Relaxed structures: Im-3m W(110) on Pmc21 AlGaN2(010) [wurtzite (10-10)]

9 cells of W(110) on 4 of AlGaN2(010), with [1-13] along [001]; the film is strained by +4.2% and −3.4% in the plane and −0.2% along its normal. The learned potential PET-MAD placed the film on the substrate, for up to three pairs of terminations. DFT then relaxed up to 6 Å on each side of the interface, with the rest of the substrate held and the rest of the film rigid, and the same atoms of each slab alone.

The interface (Al32Ga32N64W54), relaxed in r2SCAN+rVV10:
182
Lattice="0 5.0877 0 -12.5658 0 0 0 0 46.08" pbc="T T F"
N -9.424 1.965 6.512
N -6.283 1.965 6.512
N -3.141 1.965 6.512
N 0 1.965 6.512
Ga -9.425 0.17 6.726
Ga -6.283 0.17 6.726
Ga -3.142 0.17 6.726
Ga 0 0.17 6.726
Al -10.994 2.531 7.274
Al -7.853 2.531 7.274
Al -4.711 2.531 7.274
Al -1.57 2.531 7.274
N -10.995 4.422 7.381
N -7.853 4.422 7.381
N -4.712 4.422 7.381
N -1.57 4.422 7.381
N -10.995 1.895 9.116
N -7.854 1.895 9.116
N -4.713 1.895 9.116
N -1.571 1.895 9.116
Al -10.995 0.012 9.2
Al -7.854 0.012 9.2
Al -4.712 0.012 9.2
Al -1.571 0.012 9.2
Ga -9.425 2.53 10.044
Ga -6.283 2.53 10.044
Ga -3.142 2.53 10.044
Ga -0.001 2.53 10.044
N -9.425 4.499 10.025
N -6.283 4.499 10.025
N -3.142 4.499 10.025
N 0 4.499 10.025
Ga -9.424 0.002 11.883
Ga -6.283 0.002 11.883
Ga -3.142 0.002 11.883
Ga 0 0.002 11.883
N -9.424 1.963 11.912
N -6.283 1.963 11.912
N -3.142 1.963 11.912
N 0 1.963 11.912
Al -10.995 2.544 12.784
Al -7.854 2.544 12.784
Al -4.712 2.544 12.784
Al -1.571 2.544 12.784
N -10.995 4.433 12.822
N -7.854 4.433 12.822
N -4.712 4.433 12.822
N -1.571 4.433 12.822
N -10.995 1.889 14.55
N -7.854 1.889 14.55
N -4.712 1.889 14.55
N -1.571 1.889 14.55
Al -10.995 0 14.587
Al -7.854 0 14.587
Al -4.712 0 14.587
Al -1.571 0 14.587
Ga -9.424 2.546 15.488
Ga -6.283 2.546 15.488
Ga -3.142 2.546 15.488
Ga 0 2.546 15.488
N -9.424 4.507 15.459
N -6.283 4.507 15.459
N -3.142 4.507 15.459
N 0 4.507 15.459
Ga -9.424 0.002 17.319
Ga -6.283 0.002 17.319
Ga -3.142 0.002 17.319
Ga 0 0.002 17.319
N -9.424 1.963 17.348
N -6.283 1.963 17.348
N -3.142 1.963 17.348
N 0 1.963 17.348
Al -10.995 2.544 18.22
Al -7.854 2.544 18.22
Al -4.712 2.544 18.22
Al -1.571 2.544 18.22
N -10.995 4.433 18.257
N -7.854 4.433 18.257
N -4.712 4.433 18.257
N -1.571 4.433 18.257
Al -10.995 0 20.022
Al -7.854 0 20.022
Al -4.712 0 20.022
Al -1.571 0 20.022
N -10.995 1.889 19.985
N -7.854 1.889 19.985
N -4.712 1.889 19.985
N -1.571 1.889 19.985
Ga -9.424 2.546 20.923
Ga -6.283 2.546 20.923
Ga -3.142 2.546 20.923
Ga 0 2.546 20.923
N -9.424 4.507 20.894
N -6.283 4.507 20.894
N -3.142 4.507 20.894
N 0 4.507 20.894
Ga -3.133 0.007 22.747
Ga -6.3 0.009 22.755
N -12.558 1.95 22.776
N -9.427 1.952 22.772
N -6.287 1.966 22.763
N -3.133 1.963 22.763
Ga -12.553 5.078 22.766
Ga -9.432 5.081 22.768
Al -7.856 2.545 23.633
Al -1.565 2.54 23.637
Al -4.708 2.565 23.603
Al -10.991 2.522 23.659
N -10.989 4.412 23.733
N -7.867 4.432 23.719
N -4.717 4.446 23.659
N -1.566 4.426 23.686
N -4.689 1.894 25.335
Al -4.71 0.017 25.424
N -10.97 1.827 25.411
N -7.823 1.867 25.37
N -1.568 1.851 25.385
Al -10.999 5.023 25.539
Al -7.865 5.058 25.519
Al -1.567 5.061 25.472
Ga -6.217 2.504 26.344
Ga -3.141 2.502 26.343
N -6.256 4.535 26.315
N -3.161 4.49 26.268
Ga -9.359 2.399 26.408
Ga -12.557 2.454 26.375
N -0.032 4.442 26.369
N -9.437 4.49 26.514
W -3.247 4.511 28.314
W -6.086 4.994 28.343
W -8.85 0.495 28.528
W -0.465 4.034 28.473
W -11.63 1.164 28.632
W -1.853 1.714 28.611
W -4.659 2.161 28.626
W -10.264 3.434 28.619
W -7.464 2.717 28.69
W -1.193 0.258 30.745
W -3.975 0.803 30.727
W -2.561 3.091 30.719
W -5.34 3.654 30.719
W -6.765 1.378 30.75
W -9.559 1.964 30.776
W -12.343 2.536 30.753
W -8.145 4.231 30.759
W -10.955 4.796 30.772
W -8.851 0.539 32.979
W -11.658 1.117 32.987
W -1.882 1.682 32.969
W -4.663 2.235 32.961
W -7.449 2.798 32.979
W -10.252 3.373 32.983
W -0.487 3.946 32.978
W -3.271 4.502 32.975
W -6.053 5.056 32.979
W -1.177 0.261 35.204
W -3.97 0.827 35.204
W -6.762 1.392 35.204
W -9.555 1.957 35.204
W -12.347 2.522 35.204
W -2.574 3.088 35.204
W -5.366 3.653 35.204
W -8.158 4.218 35.204
W -10.951 4.784 35.204
W -8.855 0.542 37.429
W -11.648 1.108 37.429
W -1.874 1.673 37.429
W -4.667 2.238 37.429
W -7.459 2.804 37.429
W -10.251 3.369 37.429
W -0.478 3.934 37.429
W -3.27 4.5 37.429
W -6.063 5.065 37.429
W -1.177 0.258 39.569
W -3.969 0.824 39.569
W -6.761 1.389 39.569
W -9.554 1.954 39.569
W -12.346 2.52 39.569
W -2.573 3.085 39.569
W -5.365 3.65 39.569
W -8.158 4.215 39.569
W -10.95 4.781 39.569

The strained slab of Im-3m W(110) alone (W54), relaxed in r2SCAN+rVV10:
54
Lattice="0 5.0877 0 -12.5658 0 0 0 0 24" pbc="T T F"
W -8.849 0.533 6.509
W -11.641 1.098 6.509
W -1.868 1.664 6.509
W -4.66 2.229 6.509
W -7.453 2.794 6.509
W -10.245 3.36 6.509
W -0.471 3.925 6.509
W -3.264 4.49 6.509
W -6.056 5.055 6.509
W -1.17 0.251 8.651
W -3.962 0.816 8.651
W -6.755 1.381 8.651
W -9.547 1.947 8.651
W -12.339 2.512 8.651
W -2.566 3.077 8.651
W -5.358 3.643 8.651
W -8.151 4.208 8.651
W -10.943 4.773 8.651
W -8.849 0.534 10.891
W -11.642 1.099 10.891
W -1.868 1.664 10.891
W -4.66 2.229 10.891
W -7.453 2.795 10.891
W -10.245 3.36 10.891
W -0.472 3.925 10.891
W -3.264 4.491 10.891
W -6.057 5.056 10.891
W -1.17 0.251 13.117
W -3.962 0.816 13.117
W -6.755 1.382 13.117
W -9.547 1.947 13.117
W -12.34 2.512 13.117
W -2.566 3.078 13.117
W -5.359 3.643 13.117
W -8.151 4.208 13.117
W -10.944 4.774 13.117
W -8.848 0.532 15.342
W -11.64 1.098 15.342
W -1.867 1.663 15.342
W -4.659 2.228 15.342
W -7.452 2.794 15.342
W -10.244 3.359 15.342
W -0.471 3.924 15.342
W -3.263 4.489 15.342
W -6.056 5.055 15.342
W -1.169 0.248 17.482
W -3.962 0.814 17.482
W -6.754 1.379 17.482
W -9.546 1.944 17.482
W -12.339 2.509 17.482
W -2.566 3.075 17.482
W -5.358 3.64 17.482
W -8.15 4.205 17.482
W -10.943 4.771 17.482
